Relaxed structures from a DFT study of In on Rh's site at the 1/2⟨110⟩ 60° dislocation in Rh (Fm-3m)

They can include metastable forms and reference structures, such as a clean host or a free molecule. Learned potentials proposed many of the starting structures, and made any amorphous part.

The defect in the dipole's cell (InRh629), relaxed in PBEsol with the first 423 atoms held:
630
Lattice="40.6923 0 -0.6684 1.2043 26.2167 0.6924 0 0 8.0214" pbc="T T T"
Rh 19.523 1.009 -0.283
Rh 24.29 0.858 -0.246
Rh 25.884 3.016 -0.175
Rh 21.156 3.115 -0.21
Rh 22.783 5.244 -0.15
Rh 38.204 7.618 -0.202
Rh 30.61 3.037 -0.112
Rh 35.337 3.162 -0.056
Rh 27.461 5.187 -0.125
Rh 32.133 5.243 -0.098
Rh 36.815 5.379 -0.078
Rh 24.398 7.395 -0.107
Rh 29.011 7.377 -0.102
Rh 19.806 7.525 -0.113
Rh 33.62 7.463 -0.122
Rh 25.966 9.565 -0.075
Rh 21.406 9.667 -0.066
Rh 40.088 3.338 0.003
Rh 22.964 11.813 -0.026
Rh 23.121 18.385 0.141
Rh 2.021 7.829 0.24
Rh 22.22 22.829 0.285
Rh 23.88 24.935 0.37
Rh 0.868 5.543 0.703
Rh 2.701 1.299 0.774
Rh 7.524 1.367 0.937
Rh 4.237 3.482 0.891
Rh 17.13 1.117 1.041
Rh 12.33 1.321 1.006
Rh 9.119 3.534 1.036
Rh 40.47 7.722 1.049
Rh 21.91 0.917 1.071
Rh 23.523 3.05 1.142
Rh 18.78 3.206 1.115
Rh 13.991 3.427 1.091
Rh 5.761 5.64 1.101
Rh 28.246 3.013 1.191
Rh 25.124 5.201 1.198
Rh 29.797 5.202 1.227
Rh 20.435 5.313 1.179
Rh 34.471 5.305 1.249
Rh 15.682 5.508 1.171
Rh 10.679 5.668 1.161
Rh 22.096 7.448 1.227
Rh 26.704 7.371 1.234
Rh 31.317 7.41 1.23
Rh 35.918 7.533 1.186
Rh 17.535 7.624 1.223
Rh 13.092 7.872 1.235
Rh 32.972 3.09 1.255
Rh 37.709 3.246 1.306
Rh 39.172 5.462 1.281
Rh 8.712 7.89 1.279
Rh 23.683 9.601 1.267
Rh 28.251 9.561 1.252
Rh 19.139 9.757 1.275
Rh 14.644 9.988 1.295
Rh 10.167 10.113 1.344
Rh 25.233 11.763 1.299
Rh 20.701 11.896 1.32
Rh 16.198 12.118 1.341
Rh 4.257 7.856 1.431
Rh 5.706 10.07 1.444
Rh 7.198 12.293 1.428
Rh 11.697 12.292 1.371
Rh 22.263 14.033 1.359
Rh 17.765 14.255 1.383
Rh 13.247 14.443 1.402
Rh 8.709 14.504 1.432
Rh 19.325 16.389 1.43
Rh 14.805 16.59 1.442
Rh 2.382 25.305 1.436
Rh 2.685 12.212 1.54
Rh 4.172 14.444 1.496
Rh 5.676 16.668 1.478
Rh 10.244 16.691 1.451
Rh 20.916 18.511 1.486
Rh 16.405 18.732 1.489
Rh 7.199 18.879 1.478
Rh 11.812 18.861 1.483
Rh 22.987 20.644 1.546
Rh 18.137 20.854 1.539
Rh 4.077 21.012 1.474
Rh 13.427 21.012 1.526
Rh 8.749 21.069 1.501
Rh 5.6 23.218 1.488
Rh 7.151 25.407 1.544
Rh 1.209 9.975 1.613
Rh 19.818 22.943 1.608
Rh 15.054 23.141 1.586
Rh 10.326 23.24 1.551
Rh 11.919 25.398 1.622
Rh 21.478 25.03 1.687
Rh 16.687 25.248 1.658
Rh 0.304 1.219 2.051
Rh 1.797 3.434 2.077
Rh 5.11 1.342 2.204
Rh 9.931 1.367 2.315
Rh 6.673 3.512 2.323
Rh 3.327 5.594 2.303
Rh 24.29 0.858 2.428
Rh 19.523 1.009 2.391
Rh 14.732 1.227 2.363
Rh 16.392 3.313 2.441
Rh 11.568 3.517 2.406
Rh 25.884 3.016 2.499
Rh 21.156 3.115 2.464
Rh 22.783 5.244 2.524
Rh 27.461 5.187 2.549
Rh 18.073 5.403 2.511
Rh 13.223 5.612 2.504
Rh 8.193 5.663 2.482
Rh 38.204 7.618 2.472
Rh 30.61 3.037 2.562
Rh 35.337 3.162 2.617
Rh 32.133 5.243 2.576
Rh 36.815 5.379 2.596
Rh 24.398 7.395 2.567
Rh 29.011 7.377 2.572
Rh 19.806 7.525 2.561
Rh 33.62 7.463 2.552
Rh 15.296 7.746 2.563
Rh 10.905 7.923 2.589
Rh 25.966 9.565 2.599
Rh 21.406 9.667 2.608
Rh 16.886 9.868 2.619
Rh 22.964 11.813 2.648
Rh 40.088 3.338 2.677
Rh 6.492 7.859 2.666
Rh 7.936 10.096 2.723
Rh 12.404 10.082 2.652
Rh 18.446 12.002 2.666
Rh 13.949 12.223 2.691
Rh 9.446 12.31 2.731
Rh 20.013 14.139 2.709
Rh 15.511 14.36 2.73
Rh 4.946 12.263 2.812
Rh 6.442 14.485 2.795
Rh 10.978 14.492 2.751
Rh 21.568 16.268 2.755
Rh 17.072 16.499 2.775
Rh 7.96 16.694 2.798
Rh 12.528 16.655 2.783
Rh 23.121 18.385 2.815
Rh 18.676 18.633 2.826
Rh 4.893 18.845 2.82
Rh 14.114 18.809 2.823
Rh 9.506 18.885 2.816
Rh 6.413 21.054 2.822
Rh 3.238 23.165 2.794
Rh 4.764 25.371 2.82
Rh 2.021 7.829 2.913
Rh 3.464 10.04 2.855
Rh 20.527 20.749 2.879
Rh 15.775 20.943 2.871
Rh 11.086 21.055 2.852
Rh 17.43 23.051 2.935
Rh 7.963 23.243 2.859
Rh 12.687 23.206 2.908
Rh 9.538 25.418 2.928
Rh 22.22 22.829 2.959
Rh 23.88 24.935 3.044
Rh 19.08 25.14 3.009
Rh 14.3 25.339 2.979
Rh 2.701 1.299 3.447
Rh 0.868 5.543 3.376
Rh 7.524 1.367 3.611
Rh 4.237 3.482 3.565
Rh 21.91 0.917 3.744
Rh 17.13 1.117 3.714
Rh 12.33 1.321 3.679
Rh 9.119 3.534 3.71
Rh 40.47 7.722 3.722
Rh 23.523 3.05 3.816
Rh 18.78 3.206 3.788
Rh 13.991 3.427 3.765
Rh 15.682 5.508 3.845
Rh 5.761 5.64 3.775
Rh 10.679 5.668 3.835
Rh 28.247 3.013 3.864
Rh 32.972 3.09 3.929
Rh 25.124 5.201 3.871
Rh 29.797 5.202 3.901
Rh 20.435 5.313 3.852
Rh 34.471 5.305 3.923
Rh 22.096 7.448 3.901
Rh 26.704 7.371 3.908
Rh 31.317 7.41 3.904
Rh 35.918 7.533 3.86
Rh 17.535 7.624 3.897
Rh 13.092 7.872 3.909
Rh 23.683 9.601 3.941
Rh 28.251 9.561 3.926
Rh 19.139 9.757 3.949
Rh 37.709 3.246 3.98
Rh 39.172 5.462 3.955
Rh 8.712 7.89 3.953
Rh 14.644 9.988 3.969
Rh 10.167 10.113 4.018
Rh 25.233 11.763 3.972
Rh 20.7 11.896 3.994
Rh 16.198 12.118 4.015
Rh 11.697 12.292 4.044
Rh 22.263 14.033 4.033
Rh 4.257 7.856 4.105
Rh 5.706 10.07 4.117
Rh 7.198 12.293 4.102
Rh 17.765 14.255 4.057
Rh 13.247 14.443 4.076
Rh 8.709 14.504 4.106
Rh 19.325 16.389 4.104
Rh 14.805 16.59 4.116
Rh 10.244 16.691 4.125
Rh 4.077 21.012 4.148
Rh 2.382 25.305 4.11
Rh 2.685 12.212 4.213
Rh 4.172 14.444 4.17
Rh 5.676 16.668 4.152
Rh 20.916 18.511 4.16
Rh 16.405 18.732 4.162
Rh 7.199 18.879 4.152
Rh 11.812 18.861 4.156
Rh 22.987 20.644 4.22
Rh 18.137 20.854 4.213
Rh 13.427 21.012 4.2
Rh 8.749 21.069 4.175
Rh 5.6 23.218 4.161
Rh 10.326 23.24 4.225
Rh 7.151 25.407 4.217
Rh 1.209 9.975 4.286
Rh 19.818 22.943 4.282
Rh 15.054 23.141 4.26
Rh 16.687 25.248 4.332
Rh 11.919 25.398 4.295
Rh 21.478 25.03 4.36
Rh 0.304 1.219 4.725
Rh 1.797 3.434 4.751
Rh 5.11 1.342 4.877
Rh 14.732 1.227 5.036
Rh 9.931 1.367 4.989
Rh 6.672 3.512 4.996
Rh 3.327 5.594 4.977
Rh 24.29 0.858 5.102
Rh 19.523 1.009 5.065
Rh 21.156 3.115 5.138
Rh 16.392 3.313 5.115
Rh 11.568 3.517 5.079
Rh 38.204 7.618 5.146
Rh 25.884 3.016 5.173
Rh 30.61 3.037 5.236
Rh 22.783 5.244 5.198
Rh 27.461 5.187 5.223
Rh 32.133 5.243 5.25
Rh 18.073 5.403 5.184
Rh 13.223 5.612 5.177
Rh 8.193 5.663 5.156
Rh 24.398 7.395 5.241
Rh 29.011 7.377 5.246
Rh 19.806 7.525 5.234
Rh 33.62 7.463 5.226
Rh 15.296 7.746 5.237
Rh 35.337 3.162 5.291
Rh 40.088 3.338 5.35
Rh 36.815 5.379 5.27
Rh 6.492 7.859 5.34
Rh 10.905 7.923 5.263
Rh 25.966 9.565 5.272
Rh 21.406 9.667 5.282
Rh 16.886 9.868 5.293
Rh 12.404 10.082 5.325
Rh 22.964 11.813 5.321
Rh 18.446 12.002 5.34
Rh 7.936 10.096 5.397
Rh 13.949 12.223 5.365
Rh 9.446 12.31 5.404
Rh 20.013 14.139 5.382
Rh 15.511 14.36 5.403
Rh 10.978 14.492 5.425
Rh 21.568 16.268 5.429
Rh 17.072 16.499 5.448
Rh 3.464 10.04 5.529
Rh 4.946 12.263 5.486
Rh 6.442 14.485 5.469
Rh 7.96 16.694 5.472
Rh 12.528 16.655 5.456
Rh 23.121 18.385 5.488
Rh 18.676 18.633 5.5
Rh 4.893 18.845 5.494
Rh 14.114 18.809 5.497
Rh 9.506 18.885 5.49
Rh 15.775 20.943 5.544
Rh 6.413 21.054 5.496
Rh 11.086 21.055 5.526
Rh 3.238 23.165 5.468
Rh 7.963 23.243 5.533
Rh 4.764 25.371 5.494
Rh 2.021 7.829 5.587
Rh 20.527 20.749 5.552
Rh 22.22 22.829 5.633
Rh 17.43 23.051 5.608
Rh 12.687 23.206 5.582
Rh 9.538 25.418 5.602
Rh 23.88 24.935 5.718
Rh 19.08 25.14 5.682
Rh 14.3 25.339 5.653
Rh 0.868 5.543 6.05
Rh 2.701 1.299 6.121
Rh 4.237 3.482 6.239
Rh 7.524 1.367 6.284
Rh 21.91 0.917 6.418
Rh 17.13 1.117 6.388
Rh 12.33 1.321 6.353
Rh 13.991 3.427 6.438
Rh 9.119 3.534 6.383
Rh 5.761 5.64 6.449
Rh 40.47 7.722 6.396
Rh 23.523 3.05 6.489
Rh 28.247 3.013 6.538
Rh 18.78 3.206 6.462
Rh 25.124 5.201 6.545
Rh 20.435 5.313 6.526
Rh 15.682 5.508 6.518
Rh 10.679 5.668 6.509
Rh 35.918 7.533 6.533
Rh 32.972 3.09 6.603
Rh 29.797 5.202 6.575
Rh 34.471 5.305 6.596
Rh 39.172 5.462 6.629
Rh 22.096 7.448 6.574
Rh 26.704 7.371 6.581
Rh 31.317 7.41 6.577
Rh 17.535 7.624 6.571
Rh 8.712 7.89 6.627
Rh 13.092 7.872 6.583
Rh 23.683 9.601 6.614
Rh 28.251 9.561 6.599
Rh 19.139 9.757 6.622
Rh 14.644 9.988 6.643
Rh 25.233 11.763 6.646
Rh 37.709 3.246 6.654
Rh 10.167 10.113 6.691
Rh 20.701 11.896 6.667
Rh 16.198 12.118 6.689
Rh 11.697 12.292 6.718
Rh 22.263 14.033 6.706
Rh 17.765 14.255 6.731
Rh 4.257 7.856 6.778
Rh 5.706 10.071 6.791
Rh 7.198 12.293 6.775
Rh 4.172 14.444 6.843
Rh 13.247 14.443 6.75
Rh 8.709 14.504 6.78
Rh 19.325 16.389 6.778
Rh 14.805 16.59 6.79
Rh 5.676 16.668 6.826
Rh 10.244 16.691 6.799
Rh 20.916 18.511 6.834
Rh 16.405 18.732 6.836
Rh 7.199 18.879 6.826
Rh 11.812 18.861 6.83
Rh 4.077 21.012 6.821
Rh 8.749 21.069 6.848
Rh 5.6 23.218 6.835
Rh 2.382 25.305 6.784
Rh 2.685 12.212 6.887
Rh 22.987 20.644 6.893
Rh 18.137 20.854 6.886
Rh 13.427 21.012 6.874
Rh 15.054 23.141 6.934
Rh 10.326 23.24 6.898
Rh 7.151 25.407 6.891
Rh 1.209 9.975 6.96
Rh 19.818 22.943 6.956
Rh 21.478 25.03 7.035
Rh 16.687 25.248 7.006
Rh 11.919 25.398 6.969
Rh 0.304 1.219 7.398
Rh 1.797 3.434 7.424
Rh 5.11 1.342 7.551
Rh 14.732 1.227 7.71
Rh 9.931 1.367 7.662
Rh 6.672 3.512 7.67
Rh 3.327 5.594 7.651
Rh 16.392 3.313 7.788
Rh 11.568 3.517 7.753
Rh 8.193 5.663 7.829
Rh 18.073 5.403 7.858
Rh 13.223 5.612 7.851
Rh 15.296 7.746 7.911
Rh 10.905 7.924 7.936
Rh 6.492 7.859 8.014
Rh 16.886 9.868 7.967
Rh 12.404 10.082 7.999
Rh 18.446 12.002 8.014
Rh 13.949 12.223 8.038
Rh 7.936 10.096 8.07
Rh 9.446 12.31 8.078
Rh 20.013 14.139 8.057
Rh 15.511 14.36 8.078
Rh 6.442 14.485 8.143
Rh 10.978 14.492 8.1
Rh 21.568 16.268 8.102
Rh 17.072 16.499 8.123
Rh 7.96 16.694 8.146
Rh 12.528 16.655 8.131
Rh 3.238 23.165 8.142
Rh 3.464 10.04 8.202
Rh 4.946 12.263 8.16
Rh 18.676 18.633 8.174
Rh 4.893 18.845 8.168
Rh 14.114 18.809 8.171
Rh 9.506 18.885 8.164
Rh 20.527 20.749 8.227
Rh 15.775 20.943 8.219
Rh 6.413 21.054 8.171
Rh 11.086 21.055 8.2
Rh 7.963 23.243 8.207
Rh 4.764 25.371 8.168
Rh 17.43 23.051 8.283
Rh 12.687 23.206 8.256
Rh 14.3 25.339 8.327
Rh 9.538 25.418 8.276
Rh 19.08 25.14 8.357
Rh 39.641 9.875 -0.299
Rh 29.055 0.854 -0.173
Rh 35.099 9.696 -0.169
Rh 36.583 11.937 -0.23
Rh 33.528 14.035 -0.157
Rh 33.827 0.95 -0.065
Rh 30.534 9.586 -0.101
Rh 27.502 11.75 -0.054
Rh 32.038 11.806 -0.117
Rh 30.503 16.183 -0.057
Rh 38.601 1.125 0.005
Rh 24.514 13.964 0.007
Rh 29.012 13.96 -0.048
Rh 26.043 16.141 0.037
Rh 27.493 18.365 0.107
Rh 25.526 20.587 0.217
Rh 30.437 20.624 0.275
Rh 27.085 22.724 0.34
Rh 28.68 24.894 0.435
Rh 31.946 22.8 0.454
Rh 35.379 20.78 0.629
Rh 33.504 24.96 0.591
Rh 36.834 22.937 0.699
Rh 38.301 25.131 0.698
Rh 40.091 20.877 0.781
Rh 41.567 23.093 0.762
Rh 40.328 14.303 0.943
Rh 38.715 18.636 0.911
Rh 38.847 12.039 1.032
Rh 37.265 16.375 1.008
Rh 26.67 0.841 1.119
Rh 37.375 9.776 1.111
Rh 35.797 14.103 1.098
Rh 31.445 0.887 1.223
Rh 32.817 9.632 1.209
Rh 34.31 11.867 1.172
Rh 31.261 13.98 1.244
Rh 32.735 16.183 1.214
In 34.195 18.49 1.16
Rh 36.211 1.033 1.309
Rh 29.771 11.773 1.258
Rh 26.765 13.945 1.322
Rh 28.275 16.16 1.334
Rh 23.807 16.173 1.4
Rh 29.718 18.4 1.398
Rh 1.116 16.554 1.548
Rh 25.305 18.331 1.466
Rh 2.594 18.791 1.498
Rh 28.008 20.594 1.573
Rh 24.639 22.739 1.645
Rh 32.8 20.718 1.723
Rh 29.525 22.753 1.724
Rh 26.276 24.89 1.734
Rh 31.092 24.923 1.835
Rh 34.4 22.822 1.953
Rh 35.902 25.037 1.993
Rh 37.73 20.796 2.087
Rh 39.199 23.009 2.073
Rh 40.691 25.223 2.068
Rh 40.997 18.721 2.195
Rh 41.112 12.135 2.288
Rh 39.535 16.471 2.272
Rh 36.486 18.518 2.341
Rh 39.641 9.875 2.374
Rh 36.583 11.936 2.441
Rh 38.061 14.206 2.354
Rh 29.055 0.852 2.501
Rh 35.099 9.695 2.505
Rh 33.527 14.034 2.52
Rh 35.016 16.224 2.459
Rh 33.827 0.95 2.61
Rh 30.534 9.585 2.573
Rh 27.502 11.751 2.619
Rh 32.037 11.804 2.559
Rh 29.014 13.964 2.628
Rh 30.505 16.187 2.617
Rh 38.6 1.123 2.679
Rh 24.514 13.964 2.681
Rh 26.044 16.141 2.711
Rh 31.912 18.427 2.702
Rh 3.395 16.62 2.843
Rh 27.494 18.365 2.78
Rh 1.742 20.951 2.8
Rh 1.903 14.383 2.884
Rh 25.526 20.587 2.891
Rh 30.417 20.627 2.955
Rh 27.084 22.724 3.014
Rh 28.679 24.894 3.11
Rh 31.959 22.794 3.151
Rh 35.325 20.701 3.311
Rh 33.506 24.962 3.265
Rh 36.807 22.913 3.37
Rh 41.566 23.093 3.436
Rh 38.299 25.129 3.371
Rh 40.092 20.879 3.454
Rh 40.328 14.302 3.615
Rh 38.724 18.634 3.589
Rh 38.849 12.037 3.705
Rh 37.271 16.369 3.686
Rh 26.67 0.84 3.793
Rh 37.375 9.777 3.786
Rh 34.308 11.859 3.845
Rh 35.8 14.088 3.78
Rh 31.443 0.888 3.898
Rh 32.817 9.631 3.883
Rh 29.768 11.769 3.932
Rh 31.267 13.991 3.918
Rh 32.75 16.215 3.878
Rh 34.18 18.411 3.868
Rh 36.21 1.032 3.983
Rh 26.765 13.944 3.996
Rh 28.273 16.157 4.008
Rh 23.807 16.173 4.074
Rh 25.305 18.331 4.14
Rh 29.701 18.403 4.082
Rh 1.118 16.554 4.221
Rh 2.595 18.791 4.172
Rh 27.998 20.597 4.249
Rh 24.639 22.74 4.318
Rh 32.856 20.658 4.392
Rh 29.524 22.751 4.399
Rh 26.276 24.89 4.408
Rh 31.093 24.918 4.508
Rh 34.401 22.816 4.623
Rh 39.192 23.008 4.744
Rh 35.902 25.032 4.666
Rh 40.69 25.222 4.742
Rh 37.731 20.79 4.761
Rh 39.54 16.466 4.946
Rh 40.987 18.721 4.87
Rh 39.642 9.875 5.048
Rh 41.113 12.135 4.962
Rh 38.068 14.203 5.027
Rh 36.444 18.523 5
Rh 36.581 11.946 5.117
Rh 35.011 16.263 5.118
Rh 29.054 0.855 5.174
Rh 30.534 9.586 5.247
Rh 35.099 9.694 5.179
Rh 32.037 11.809 5.232
Rh 33.527 14.036 5.193
Rh 33.827 0.95 5.283
Rh 27.502 11.751 5.293
Rh 29.015 13.963 5.301
Rh 30.507 16.187 5.291
Rh 31.949 18.412 5.333
Rh 38.599 1.124 5.353
Rh 24.514 13.963 5.354
Rh 26.043 16.141 5.384
Rh 3.395 16.62 5.517
Rh 27.5 18.363 5.455
Rh 1.743 20.95 5.473
Rh 1.903 14.383 5.558
Rh 25.52 20.588 5.565
Rh 30.427 20.619 5.626
Rh 27.083 22.724 5.688
Rh 31.961 22.778 5.815
Rh 28.68 24.894 5.784
Rh 33.503 24.959 5.936
Rh 35.334 20.711 5.991
Rh 36.812 22.916 6.044
Rh 38.3 25.13 6.044
Rh 40.094 20.88 6.127
Rh 41.568 23.093 6.109
Rh 38.72 18.636 6.25
Rh 40.328 14.303 6.292
Rh 38.849 12.037 6.38
Rh 35.801 14.094 6.441
Rh 37.274 16.366 6.35
Rh 26.67 0.841 6.467
Rh 37.375 9.777 6.457
Rh 34.309 11.862 6.519
Rh 34.21 18.414 6.472
Rh 31.445 0.887 6.571
Rh 32.817 9.632 6.556
Rh 29.768 11.77 6.604
Rh 31.266 13.992 6.592
Rh 32.752 16.219 6.564
Rh 36.211 1.033 6.656
Rh 26.764 13.944 6.67
Rh 23.807 16.173 6.748
Rh 28.271 16.154 6.682
Rh 29.702 18.397 6.745
Rh 25.304 18.33 6.813
Rh 2.594 18.791 6.844
Rh 1.118 16.554 6.896
Rh 28.003 20.596 6.921
Rh 24.64 22.739 6.992
Rh 32.871 20.661 7.072
Rh 29.527 22.75 7.071
Rh 26.276 24.89 7.082
Rh 31.089 24.925 7.178
Rh 34.394 22.829 7.296
Rh 35.901 25.035 7.339
Rh 37.741 20.798 7.436
Rh 39.202 23.013 7.416
Rh 40.693 25.224 7.415
Rh 40.995 18.721 7.544
Rh 41.112 12.135 7.635
Rh 39.536 16.471 7.619
Rh 36.49 18.531 7.644
Rh 38.062 14.206 7.702
Rh 35.023 16.241 7.775
Rh 31.922 18.407 7.982
Rh 1.741 20.951 8.147
Rh 1.903 14.383 8.232
Rh 3.395 16.62 8.191
